Relaxed point defects in Sb2S11Ti4 (P-1)

Each is one defect in a periodic cell, named by the atoms that it adds and removes. Nearby atoms may have rearranged, and its site needn't be the most stable one. Unless it was free, the lattice is the bulk crystal's, which may come from another functional.

One S vacancy (S65Sb12Ti24, charge +1, atomic moments summing to 0.8 μB), loosely relaxed in r2SCAN+rVV10:
101
Lattice="10.137 -5.8784 -0.5241 10.1382 5.882 -0.481 -1.6379 1.0624 20.1503" pbc="T T T"
Sb 14.84 -1.876 0.566
Sb 14.827 1.923 0.595
Sb 11.448 -3.973 0.746
Sb 11.435 4.029 0.789
Sb 8.067 -1.881 0.879
Sb 8.076 1.919 0.945
S 13.615 -3.56 1.854
S 13.595 3.6 1.904
S 10.226 -2.266 2.016
S 14.217 0.007 2.014
S 10.237 2.32 2.07
S 6.855 -3.558 2.199
S 6.84 3.59 2.246
S 7.458 -0.006 2.346
S 0.686 0.032 2.744
S 15.059 -1.905 4.921
S 16.773 1.061 4.899
S 13.329 1.024 4.999
S 11.67 -2.006 5.148
S 9.957 0.942 5.193
S 11.566 3.968 5.185
S 8.237 -2.007 5.318
S 6.573 1.024 5.331
S 8.356 3.975 5.337
S 4.847 -1.901 5.443
S 3.136 1.062 5.575
Ti 16.865 -0.894 6.264
Ti 13.499 -0.888 6.419
Ti 14.979 2.046 6.374
Ti 11.708 1.904 6.542
Ti 10.033 -0.99 6.612
Ti 11.972 -3.739 6.701
Ti 8.321 1.917 6.703
Ti 6.57 -0.879 6.764
Ti 10.045 4.674 6.835
Ti 8.104 -3.758 6.875
Ti 3.214 -0.884 6.943
Ti 5.052 2.042 6.87
S 18.591 0.073 7.595
S 15.17 0.051 7.778
S 13.469 2.988 7.884
S 10.095 -2.972 7.976
S 13.581 -2.831 7.953
S 11.785 0.025 7.958
S 8.4 0.034 8.118
S 10.111 2.872 8.158
S 6.732 2.989 8.217
S 6.631 -2.834 8.29
S 5.02 0.05 8.292
S 1.595 0.074 8.429
S 16.976 1.01 10.653
S 13.599 1.013 10.82
S 11.94 -1.929 10.894
S 11.946 3.951 10.914
S 10.216 1.007 10.991
S 8.567 -1.934 11.058
S 8.563 3.954 11.083
S 5.182 -1.928 11.23
S 6.841 1.012 11.155
S 5.188 3.949 11.25
S 3.457 1.008 11.325
S 0.083 1.01 11.496
Ti 13.639 -0.953 12.234
Ti 15.425 1.985 12.162
Ti 12.045 1.991 12.326
Ti 10.261 -0.955 12.411
Ti 10.261 4.925 12.425
Ti 8.664 -3.888 12.473
Ti 8.668 1.984 12.498
Ti 6.879 -0.953 12.569
Ti 6.887 4.929 12.6
Ti 3.501 -0.952 12.746
Ti 5.288 1.992 12.66
Ti 1.91 1.984 12.833
S 15.468 0.047 13.567
S 12.09 0.03 13.731
S 13.731 2.977 13.665
S 10.351 -2.904 13.814
S 10.362 2.979 13.837
S 8.709 0.045 13.902
S 8.712 5.91 13.922
S 6.981 -2.899 13.983
S 6.974 2.976 14
S 5.331 0.03 14.065
S 1.951 0.045 14.24
S 3.605 2.981 14.172
S 17.932 1.088 16.464
S 11.175 1.091 16.807
S 11.786 -2.508 16.942
S 11.768 4.657 16.955
S 8.393 -1.224 17.106
S 4.416 1.082 17.136
S 8.401 3.369 17.138
S 5.025 -2.508 17.263
S 5.015 4.656 17.298
Sb 10.553 -0.819 18.222
Sb 10.559 2.97 18.262
Sb 7.176 -2.915 18.395
Sb 7.175 5.068 18.417
Sb 3.793 -0.823 18.557
Sb 3.802 2.961 18.587

One Ti vacancy (S66Sb12Ti23, charge -1, atomic moments summing to 0.6 μB), loosely relaxed in r2SCAN+rVV10:
101
Lattice="10.137 -5.8784 -0.5241 10.1382 5.882 -0.481 -1.6379 1.0624 20.1503" pbc="T T T"
Sb 14.842 -1.885 0.536
Sb 14.851 1.888 0.58
Sb 11.466 -3.98 0.745
Sb 11.453 3.982 0.755
Sb 8.096 -1.884 0.911
Sb 8.093 1.887 0.932
S 13.646 -3.587 1.833
S 13.629 3.602 1.844
S 10.242 -2.301 2.045
S 14.229 -0.014 2.002
S 10.246 2.295 2.075
S 6.865 -3.578 2.182
S 6.866 3.604 2.193
S 7.48 -0.006 2.367
S 0.73 -0.015 2.692
S 15.053 -1.939 4.943
S 16.701 1.002 4.88
S 11.773 -1.955 5.068
S 13.316 1.056 5.06
S 9.958 -4.851 5.208
S 8.17 -1.952 5.232
S 11.616 3.938 5.179
S 8.302 3.943 5.347
S 9.969 0.986 5.361
S 6.587 1.059 5.393
S 4.859 -1.927 5.455
S 3.214 1.005 5.559
Ti 16.798 -0.915 6.306
Ti 13.337 -0.944 6.415
Ti 15.098 2.007 6.382
Ti 11.646 -3.762 6.553
Ti 8.381 -3.774 6.685
Ti 6.725 -0.952 6.717
Ti 11.715 1.945 6.666
Ti 10.037 4.956 6.699
Ti 8.346 1.938 6.822
Ti 4.942 2 6.904
Ti 3.267 -0.917 6.977
S 18.542 0.076 7.64
S 15.169 0.066 7.795
S 13.475 -2.865 7.882
S 13.535 3.009 7.919
S 10.089 -2.858 7.992
S 11.835 0.064 7.964
S 8.354 0.07 8.136
S 10.103 3.011 8.133
S 6.727 -2.865 8.197
S 5.036 0.06 8.301
S 6.67 3.014 8.257
S 1.66 0.064 8.478
S 16.969 1.012 10.645
S 13.591 1.013 10.81
S 11.938 -1.929 10.88
S 11.943 3.95 10.908
S 8.561 -1.932 11.045
S 10.211 1.013 10.98
S 6.839 1.013 11.147
S 8.558 3.953 11.077
S 5.18 -1.928 11.221
S 5.182 3.948 11.242
S 3.455 1.01 11.317
S 0.079 1.013 11.479
Ti 15.421 1.994 12.142
Ti 13.63 -0.944 12.216
Ti 12.04 1.999 12.312
Ti 10.255 -0.945 12.383
Ti 10.254 4.94 12.405
Ti 8.66 -3.88 12.451
Ti 8.665 1.993 12.484
Ti 6.876 -0.944 12.551
Ti 5.282 1.998 12.644
Ti 6.877 4.935 12.582
Ti 3.499 -0.945 12.729
Ti 1.904 1.993 12.815
S 15.461 0.047 13.557
S 12.084 0.03 13.722
S 13.728 2.977 13.659
S 10.347 -2.902 13.8
S 10.358 2.983 13.829
S 8.707 0.043 13.892
S 8.708 5.913 13.912
S 6.978 -2.901 13.972
S 6.97 2.977 13.995
S 5.33 0.03 14.059
S 1.947 0.045 14.23
S 3.599 2.98 14.163
S 17.917 1.07 16.497
S 11.152 1.07 16.823
S 11.773 -2.534 16.993
S 11.765 4.646 17.014
S 8.386 -1.238 17.147
S 4.389 1.076 17.153
S 8.396 3.351 17.184
S 5.019 -2.53 17.328
S 5.009 4.642 17.329
Sb 10.549 -0.825 18.26
Sb 10.56 2.943 18.291
Sb 7.181 -2.936 18.439
Sb 7.17 5.052 18.452
Sb 3.796 -0.823 18.588
Sb 3.806 2.947 18.628

One Sb vacancy (S66Sb11Ti24, charge -1), loosely relaxed in r2SCAN+rVV10:
101
Lattice="10.137 -5.8784 -0.5241 10.1382 5.882 -0.481 -1.6379 1.0624 20.1503" pbc="T T T"
Sb 11.831 -2.966 -0.542
Sb 11.593 4.448 0.209
Sb 15.222 -1.214 0.387
Sb 8.204 -1.309 0.641
Sb 14.949 2.31 0.607
S 10.923 -5.043 0.792
S 13.767 -3.032 1.104
S 10.528 -1.718 1.23
Sb 8.211 2.314 1.192
S 7.082 -3.117 1.97
S 3.609 -1.611 1.985
S 10.395 3.177 2.002
S 14.454 0.408 2.086
S 7.993 0.272 2.528
S 6.814 3.823 2.51
S 15.042 -1.873 4.941
S 16.694 1.051 4.871
S 11.666 -1.871 5.093
S 13.306 1.074 5.062
S 9.935 -4.828 5.176
S 9.941 1.07 5.227
S 11.664 3.995 5.156
S 8.287 -1.878 5.268
S 8.302 3.993 5.332
S 4.909 -1.889 5.438
S 6.565 1.071 5.384
S 3.181 1.051 5.527
Ti 16.744 -0.883 6.288
Ti 13.355 -0.896 6.444
Ti 15.144 2.044 6.382
Ti 11.76 -3.829 6.496
Ti 9.977 -0.884 6.611
Ti 11.768 2.046 6.572
Ti 8.389 -3.83 6.671
Ti 8.386 2.047 6.745
Ti 9.986 4.984 6.657
Ti 6.594 -0.896 6.77
Ti 5.008 2.052 6.864
Ti 3.223 -0.889 6.954
S 18.564 0.1 7.624
S 15.186 0.086 7.789
S 13.451 -2.855 7.851
S 13.472 3.03 7.895
S 10.084 -2.861 8.014
S 11.805 0.07 7.965
S 8.427 0.074 8.126
S 10.087 3.032 8.08
S 6.705 -2.848 8.19
S 6.692 3.025 8.225
S 5.045 0.086 8.283
S 1.677 0.099 8.455
S 16.956 0.991 10.662
S 13.58 0.983 10.827
S 11.924 -1.945 10.91
S 11.922 3.927 10.902
S 10.193 0.981 10.998
S 8.553 -1.95 11.072
S 8.538 3.928 11.084
S 5.173 -1.951 11.231
S 6.823 0.991 11.17
S 3.442 0.998 11.33
S 5.167 3.923 11.264
S 0.064 1 11.492
Ti 15.403 1.963 12.163
Ti 13.616 -0.972 12.253
Ti 12.023 1.977 12.32
Ti 10.244 -0.972 12.422
Ti 10.238 4.91 12.413
Ti 8.652 -3.905 12.481
Ti 8.646 1.964 12.501
Ti 6.858 -0.977 12.584
Ti 6.863 4.914 12.597
Ti 3.483 -0.969 12.72
Ti 5.275 1.974 12.681
Ti 1.891 1.96 12.841
S 15.449 0.027 13.58
S 13.708 2.963 13.649
S 12.069 0.022 13.749
S 10.339 -2.928 13.83
S 10.342 2.96 13.825
S 8.689 0.021 13.921
S 8.699 5.886 13.915
S 6.966 -2.928 13.988
S 6.96 2.961 14.019
S 5.308 0.006 14.072
S 1.929 0.009 14.234
S 3.582 2.956 14.184
S 17.695 0.632 16.408
S 5.108 -2.726 16.964
S 3.859 0.787 16.988
S 11.647 3.7 17.031
S 8.289 2.647 17.568
S 4.799 4.161 17.588
S 11.493 -3.144 17.815
S 8.281 -1.81 17.975
Sb 3.677 -1.273 18.315
S 11.098 0.201 18.279
Sb 7.086 4.624 18.448
Sb 6.78 -3.621 18.583
Sb 3.707 2.332 18.927
Sb 10.451 2.484 18.859

One interstitial S atom (S67Sb12Ti24, charge -2), relaxed in r2SCAN+rVV10:
103
Lattice="10.137 -5.8784 -0.5241 10.1382 5.882 -0.481 -1.6379 1.0624 20.1503" pbc="T T T"
Sb 14.895 -1.889 0.506
Sb 14.899 1.897 0.545
Sb 8.341 -1.841 0.703
Sb 8.35 1.836 0.708
Sb 11.512 4.028 0.826
Sb 11.52 -3.993 0.856
S 13.699 3.602 1.857
S 6.934 -3.56 2.013
S 14.307 -0.012 1.988
S 6.949 3.589 1.992
S 7.456 -0.003 2.052
S 10.199 -2.449 2.209
S 10.21 2.484 2.194
S 3.589 2.296 2.385
S 0.879 -0.011 2.847
S 16.693 1.025 4.883
S 15.032 -1.916 4.953
S 11.661 -1.916 5.139
S 13.311 1.032 5.059
S 9.933 -4.85 5.217
S 9.935 1.014 5.229
S 11.653 3.964 5.153
S 8.275 -1.916 5.291
S 8.282 3.966 5.312
S 6.555 1.029 5.385
S 4.901 -1.914 5.467
S 3.174 1.016 5.568
Ti 16.747 -0.916 6.281
Ti 15.126 2.015 6.39
Ti 11.748 -3.868 6.55
Ti 13.372 -0.926 6.464
Ti 9.99 -0.923 6.636
Ti 11.748 2.014 6.562
Ti 8.368 -3.864 6.705
Ti 8.364 2.016 6.724
Ti 9.983 4.952 6.66
Ti 6.612 -0.929 6.798
Ti 4.994 2.014 6.893
Ti 3.231 -0.924 6.969
S 18.549 0.054 7.638
S 15.18 0.053 7.8
S 13.465 -2.884 7.878
S 13.463 2.99 7.899
S 10.079 -2.889 8.048
S 11.798 0.052 7.974
S 8.416 0.055 8.139
S 10.078 2.992 8.066
S 6.699 -2.885 8.211
S 6.703 2.993 8.227
S 5.042 0.053 8.306
S 1.66 0.048 8.479
S 16.98 1.019 10.674
S 13.598 1.013 10.848
S 11.938 -1.929 10.926
S 11.941 3.951 10.942
S 10.224 1.011 11.013
S 8.563 -1.926 11.087
S 8.561 3.955 11.104
S 6.841 1.015 11.178
S 5.177 -1.925 11.253
S 5.175 3.95 11.275
S 3.46 1.013 11.353
S 0.091 1.013 11.516
Ti 15.409 1.992 12.187
Ti 13.646 -0.947 12.259
Ti 10.276 -0.948 12.427
Ti 12.028 1.994 12.358
Ti 10.272 4.931 12.444
Ti 8.656 -3.887 12.496
Ti 8.651 1.99 12.517
Ti 6.893 -0.946 12.586
Ti 6.891 4.935 12.601
Ti 5.267 1.991 12.693
Ti 3.513 -0.947 12.762
Ti 1.892 1.982 12.877
S 15.467 0.05 13.585
S 13.74 2.981 13.686
S 10.359 -2.9 13.841
S 12.085 0.037 13.769
S 8.706 0.052 13.922
S 10.364 2.982 13.861
S 8.708 5.915 13.935
S 6.988 -2.897 13.999
S 6.981 2.983 14.013
S 5.33 0.034 14.092
S 3.608 2.982 14.201
S 1.946 0.039 14.27
S 17.791 1.07 16.322
S 15.059 -1.228 16.754
S 8.44 -1.425 16.947
S 8.448 3.506 16.94
S 11.697 -2.517 17.148
S 4.356 1.075 17.145
S 11.221 1.065 17.143
S 11.71 4.613 17.13
S 4.947 -2.546 17.275
Sb 7.129 -2.958 18.315
Sb 7.123 5.045 18.29
Sb 10.265 -0.753 18.468
Sb 10.278 2.882 18.476
Sb 3.738 -0.834 18.578
Sb 3.74 2.95 18.619
S 8.541 1.059 19.64

One interstitial S atom (S67Sb12Ti24, charge -1, atomic moments summing to 0.7 μB), loosely relaxed in r2SCAN+rVV10:
103
Lattice="10.137 -5.8784 -0.5241 10.1382 5.882 -0.481 -1.6379 1.0624 20.1503" pbc="T T T"
Sb 14.893 -1.889 0.52
Sb 14.895 1.893 0.55
Sb 11.523 -3.982 0.814
Sb 8.288 -1.852 0.75
Sb 8.306 1.844 0.766
Sb 11.511 4.017 0.799
S 13.687 3.602 1.851
S 6.92 -3.579 2.046
S 14.29 -0.012 1.992
S 6.935 3.595 2.038
S 7.454 -0.005 2.125
S 10.208 -2.44 2.18
S 10.226 2.464 2.179
S 3.574 2.293 2.379
S 0.832 -0.005 2.777
S 16.691 1.029 4.884
S 15.038 -1.917 4.955
S 11.671 -1.916 5.142
S 13.308 1.031 5.065
S 9.93 -4.848 5.221
S 9.932 1.013 5.233
S 11.662 3.961 5.158
S 8.279 -1.914 5.293
S 8.289 3.966 5.311
S 6.551 1.03 5.388
S 4.907 -1.912 5.469
S 3.171 1.016 5.571
Ti 16.732 -0.919 6.284
Ti 15.14 2.014 6.389
Ti 13.358 -0.929 6.474
Ti 11.763 -3.869 6.551
Ti 9.973 -0.928 6.642
Ti 11.762 2.011 6.568
Ti 8.38 -3.865 6.708
Ti 8.379 2.014 6.724
Ti 9.969 4.95 6.662
Ti 6.595 -0.93 6.805
Ti 5.007 2.012 6.894
Ti 3.215 -0.927 6.978
S 18.555 0.052 7.638
S 15.188 0.053 7.802
S 13.461 -2.885 7.885
S 13.459 2.989 7.905
S 11.803 0.049 7.979
S 10.075 -2.889 8.053
S 8.422 0.054 8.142
S 10.073 2.993 8.071
S 6.695 -2.885 8.217
S 6.7 2.993 8.23
S 5.046 0.052 8.31
S 1.665 0.048 8.483
S 16.976 1.018 10.669
S 13.594 1.013 10.842
S 11.941 -1.929 10.924
S 11.946 3.951 10.936
S 10.218 1.011 11.011
S 8.569 -1.927 11.082
S 8.566 3.954 11.1
S 5.181 -1.924 11.247
S 6.838 1.017 11.174
S 5.179 3.951 11.267
S 3.452 1.013 11.352
S 0.086 1.015 11.516
Ti 15.425 1.994 12.175
Ti 13.633 -0.946 12.259
Ti 12.044 1.995 12.348
Ti 10.262 -0.948 12.43
Ti 10.262 4.931 12.445
Ti 8.672 -3.885 12.492
Ti 8.667 1.994 12.511
Ti 6.88 -0.945 12.584
Ti 6.877 4.936 12.6
Ti 5.282 1.994 12.679
Ti 3.5 -0.948 12.764
Ti 1.909 1.985 12.873
S 15.47 0.05 13.58
S 13.733 2.978 13.683
S 10.351 -2.901 13.843
S 12.088 0.037 13.768
S 8.708 0.052 13.921
S 10.361 2.98 13.86
S 8.71 5.913 13.931
S 6.978 -2.895 13.995
S 6.97 2.982 14.01
S 5.333 0.034 14.087
S 3.603 2.983 14.199
S 1.95 0.036 14.27
S 17.822 1.067 16.375
S 15.073 -1.226 16.763
S 8.421 -1.402 16.971
S 11.208 1.067 17.04
S 8.437 3.5 16.971
S 11.711 -2.53 17.111
S 4.364 1.075 17.148
S 11.726 4.638 17.099
S 4.96 -2.543 17.287
Sb 7.131 -2.953 18.346
Sb 7.122 5.044 18.332
Sb 10.327 -0.767 18.399
Sb 10.347 2.903 18.413
Sb 3.748 -0.831 18.582
Sb 3.748 2.952 18.617
S 8.526 1.059 19.638

One interstitial Sb atom (S66Sb13Ti24, charge +3), relaxed in r2SCAN+rVV10:
103
Lattice="10.137 -5.8784 -0.5241 10.1382 5.882 -0.481 -1.6379 1.0624 20.1503" pbc="T T T"
Sb 15.373 -1.889 0.434
Sb 15.183 2.059 0.488
Sb 11.763 -4.015 0.676
Sb 11.814 4.015 0.692
Sb 8.393 -1.792 0.754
Sb 8.543 1.832 0.792
S 13.979 3.661 1.845
S 13.9 -3.287 1.944
S 7.231 -3.525 2.011
S 10.506 -2.358 1.951
S 10.662 2.274 1.981
S 7.36 3.583 2.04
S 15.192 0.019 2.085
S 7.834 0.018 2.283
S 1.031 0.005 2.65
Sb 13.07 -0.99 3.296
S 14.739 -1.879 5.026
S 16.555 1.051 4.976
S 13.159 0.998 5.142
S 11.415 3.946 5.19
S 9.784 -4.846 5.265
S 8.057 -1.91 5.348
S 11.432 -1.933 5.279
S 9.764 1.01 5.27
S 6.346 1.02 5.423
S 8.029 3.992 5.37
S 4.672 -1.946 5.537
S 2.993 0.997 5.625
Ti 16.695 -0.847 6.393
Ti 14.916 2.049 6.514
Ti 11.4 2.027 6.644
Ti 11.459 -3.933 6.677
Ti 9.8 -0.881 6.739
Ti 9.874 4.942 6.693
Ti 8.135 -3.844 6.792
Ti 6.491 -0.939 6.836
Ti 13.228 -0.92 6.771
Ti 8.028 2.044 6.753
Ti 3.092 -0.974 7.02
Ti 4.676 1.903 6.995
S 18.349 0.066 7.721
S 14.983 0.063 7.924
S 13.278 2.962 7.947
S 13.302 -2.924 7.994
S 9.921 -2.878 8.125
S 11.534 0.078 8.089
S 9.877 2.993 8.117
S 8.16 0.07 8.194
S 6.488 3.006 8.241
S 6.549 -2.867 8.291
S 4.797 0.029 8.375
S 1.425 0.005 8.553
S 16.873 0.993 10.661
S 13.5 0.994 10.826
S 11.84 -1.949 10.898
S 11.843 3.925 10.914
S 10.115 0.992 10.991
S 8.461 -1.953 11.06
S 8.457 3.931 11.08
S 5.078 -1.951 11.231
S 6.736 0.995 11.154
S 3.357 0.988 11.331
S 5.085 3.925 11.254
S -0.019 0.994 11.491
Ti 13.544 -0.976 12.239
Ti 15.323 1.967 12.172
Ti 11.946 1.967 12.333
Ti 10.16 -0.971 12.406
Ti 10.16 4.903 12.421
Ti 8.565 -3.911 12.479
Ti 8.561 1.967 12.499
Ti 6.78 -0.976 12.57
Ti 6.783 4.908 12.6
Ti 3.399 -0.975 12.746
Ti 5.186 1.967 12.669
Ti 1.805 1.965 12.839
S 15.367 0.026 13.571
S 11.988 0.004 13.724
S 13.634 2.956 13.679
S 10.254 -2.922 13.82
S 10.267 2.96 13.832
S 8.606 0.029 13.895
S 8.611 5.885 13.914
S 6.887 -2.919 13.984
S 6.877 2.955 14.009
S 5.23 0.004 14.066
S 1.846 0.024 14.234
S 3.509 2.957 14.175
S 18.292 1.108 16.444
S 11.516 1.114 16.741
S 12.105 -2.503 16.868
S 12.1 4.69 16.903
S 8.729 -1.198 17.019
S 8.728 3.402 17.003
S 5.368 -2.546 17.248
S 4.805 1.1 17.178
S 5.321 4.704 17.295
Sb 10.88 -0.791 18.142
Sb 10.853 2.987 18.166
Sb 7.553 -2.884 18.346
Sb 7.529 5.058 18.347
Sb 4.122 -0.857 18.489
Sb 4.1 2.998 18.55

One interstitial Sb atom (S66Sb13Ti24, charge +1), relaxed in r2SCAN+rVV10:
103
Lattice="10.137 -5.8784 -0.5241 10.1382 5.882 -0.481 -1.6379 1.0624 20.1503" pbc="T T T"
Sb 15.244 -1.898 0.41
Sb 15.126 2.003 0.474
Sb 11.735 -4.023 0.631
Sb 8.344 -1.79 0.71
Sb 11.75 4.016 0.675
Sb 8.448 1.825 0.758
S 13.881 -3.419 1.839
S 13.898 3.602 1.837
S 10.469 -2.334 1.882
S 7.185 -3.526 1.967
S 15.152 0.017 2.038
S 10.564 2.285 1.95
S 7.259 3.57 1.997
S 7.768 0.006 2.255
S 0.995 0.007 2.635
Sb 12.997 -0.959 3.473
S 16.56 1.032 4.928
S 14.78 -1.915 4.972
S 13.143 1.004 5.11
S 9.796 -4.874 5.238
S 9.749 0.989 5.245
S 11.447 3.916 5.159
S 11.449 -1.963 5.267
S 8.085 -1.929 5.322
S 8.068 3.963 5.328
S 6.339 0.99 5.4
S 4.711 -1.973 5.505
S 2.99 0.959 5.611
Ti 16.686 -0.875 6.342
Ti 15.003 2.01 6.473
Ti 11.43 1.994 6.622
Ti 11.533 -4.01 6.666
Ti 9.752 -0.904 6.723
Ti 8.082 2.01 6.726
Ti 9.851 4.904 6.668
Ti 8.201 -3.879 6.753
Ti 6.469 -0.974 6.827
Ti 13.212 -0.964 6.755
Ti 3.077 -1.043 7.006
Ti 4.732 1.844 6.973
S 18.367 0.05 7.688
S 15.014 0.054 7.883
S 13.286 2.943 7.924
S 13.302 -2.942 7.978
S 9.925 -2.888 8.088
S 11.571 0.074 8.069
S 9.877 2.985 8.103
S 8.193 0.072 8.188
S 6.487 3.001 8.2
S 6.555 -2.88 8.279
S 4.834 0.004 8.366
S 1.454 -0.024 8.545
S 16.911 1.014 10.669
S 13.54 1.014 10.836
S 11.872 -1.927 10.91
S 11.878 3.945 10.926
S 10.155 1.012 11.003
S 8.495 -1.931 11.071
S 8.491 3.954 11.09
S 5.111 -1.929 11.244
S 6.776 1.016 11.165
S 3.395 1.008 11.343
S 5.117 3.945 11.262
S 0.021 1.015 11.501
Ti 13.59 -0.964 12.241
Ti 15.349 1.975 12.173
Ti 11.97 1.98 12.335
Ti 10.208 -0.96 12.41
Ti 10.21 4.916 12.422
Ti 8.59 -3.898 12.479
Ti 8.587 1.976 12.501
Ti 6.829 -0.963 12.573
Ti 6.831 4.919 12.599
Ti 5.21 1.98 12.67
Ti 3.45 -0.964 12.75
Ti 1.831 1.973 12.844
S 15.402 0.048 13.579
S 12.023 0.025 13.735
S 13.671 2.976 13.686
S 10.29 -2.902 13.828
S 10.304 2.983 13.841
S 8.64 0.051 13.907
S 8.646 5.906 13.92
S 6.926 -2.897 13.992
S 6.913 2.977 14.015
S 5.265 0.025 14.075
S 1.881 0.046 14.247
S 3.547 2.979 14.184
S 18.15 1.1 16.412
S 11.392 1.102 16.733
S 12.006 -2.514 16.882
S 11.992 4.669 16.921
S 8.621 -1.224 17.031
S 8.631 3.39 17.016
S 4.658 1.095 17.117
S 5.253 -2.539 17.25
S 5.225 4.68 17.282
Sb 10.774 -0.805 18.146
Sb 10.754 2.965 18.189
Sb 7.425 5.06 18.347
Sb 7.432 -2.909 18.354
Sb 4.022 -0.832 18.492
Sb 4.013 2.971 18.548

One interstitial Sb atom (S66Sb13Ti24, charge +2, atomic moments summing to 0.8 μB), loosely relaxed in r2SCAN+rVV10:
103
Lattice="10.137 -5.8784 -0.5241 10.1382 5.882 -0.481 -1.6379 1.0624 20.1503" pbc="T T T"
Sb 15.266 -1.888 0.438
Sb 15.133 2.029 0.474
Sb 11.733 -4.009 0.658
Sb 8.328 -1.787 0.721
Sb 11.748 4.026 0.673
Sb 8.46 1.828 0.768
S 13.899 3.621 1.844
S 13.872 -3.374 1.911
S 10.446 -2.343 1.908
S 10.581 2.284 1.95
S 7.194 -3.536 1.979
S 7.268 3.56 2.011
S 15.171 0.032 2.065
S 7.759 0.013 2.271
S 0.976 0.014 2.641
Sb 13.022 -0.979 3.38
S 16.563 1.033 4.942
S 14.769 -1.91 4.983
S 13.152 0.988 5.113
S 9.797 -4.866 5.247
S 9.757 0.988 5.25
S 11.44 3.917 5.168
S 11.453 -1.96 5.269
S 8.086 -1.927 5.328
S 8.061 3.968 5.34
S 6.346 0.996 5.401
S 4.707 -1.97 5.514
S 2.992 0.965 5.613
Ti 16.695 -0.867 6.359
Ti 14.983 2.008 6.484
Ti 11.424 1.99 6.628
Ti 11.522 -3.993 6.67
Ti 9.768 -0.903 6.733
Ti 8.066 2.009 6.731
Ti 9.863 4.906 6.67
Ti 8.198 -3.875 6.763
Ti 6.478 -0.974 6.826
Ti 13.217 -0.956 6.754
Ti 3.083 -1.03 7.008
Ti 4.723 1.851 6.976
S 18.371 0.047 7.694
S 15.013 0.043 7.891
S 13.288 2.931 7.919
S 13.311 -2.945 7.978
S 9.93 -2.894 8.1
S 11.561 0.063 8.074
S 9.88 2.977 8.101
S 8.183 0.064 8.189
S 6.489 2.996 8.207
S 6.558 -2.887 8.276
S 4.826 -0.002 8.364
S 1.453 -0.027 8.545
S 16.904 1.009 10.664
S 13.531 1.009 10.831
S 11.872 -1.932 10.905
S 11.876 3.94 10.918
S 10.146 1.008 10.997
S 8.493 -1.937 11.065
S 8.49 3.948 11.085
S 5.11 -1.934 11.237
S 6.767 1.012 11.159
S 3.387 1.004 11.335
S 5.116 3.94 11.258
S 0.013 1.01 11.496
Ti 13.578 -0.962 12.24
Ti 15.353 1.976 12.171
Ti 11.975 1.982 12.333
Ti 10.195 -0.958 12.408
Ti 10.196 4.917 12.421
Ti 8.596 -3.896 12.477
Ti 8.591 1.975 12.5
Ti 6.815 -0.961 12.571
Ti 6.817 4.921 12.599
Ti 3.435 -0.962 12.747
Ti 5.215 1.981 12.669
Ti 1.836 1.974 12.841
S 15.401 0.043 13.575
S 12.021 0.02 13.728
S 13.663 2.972 13.679
S 10.283 -2.906 13.822
S 10.295 2.978 13.835
S 8.639 0.045 13.901
S 8.645 5.902 13.914
S 6.917 -2.901 13.985
S 6.905 2.972 14.009
S 5.263 0.019 14.068
S 1.88 0.04 14.24
S 3.539 2.974 14.178
S 18.171 1.105 16.408
S 11.401 1.108 16.715
S 12.01 -2.516 16.876
S 12.01 4.669 16.901
S 8.632 -1.228 17.015
S 8.628 3.386 17.003
S 4.682 1.09 17.134
S 5.259 -2.547 17.24
S 5.23 4.68 17.288
Sb 10.78 -0.798 18.12
Sb 10.758 2.972 18.161
Sb 7.443 -2.903 18.336
Sb 7.436 5.064 18.334
Sb 4.029 -0.844 18.489
Sb 4.008 2.973 18.537
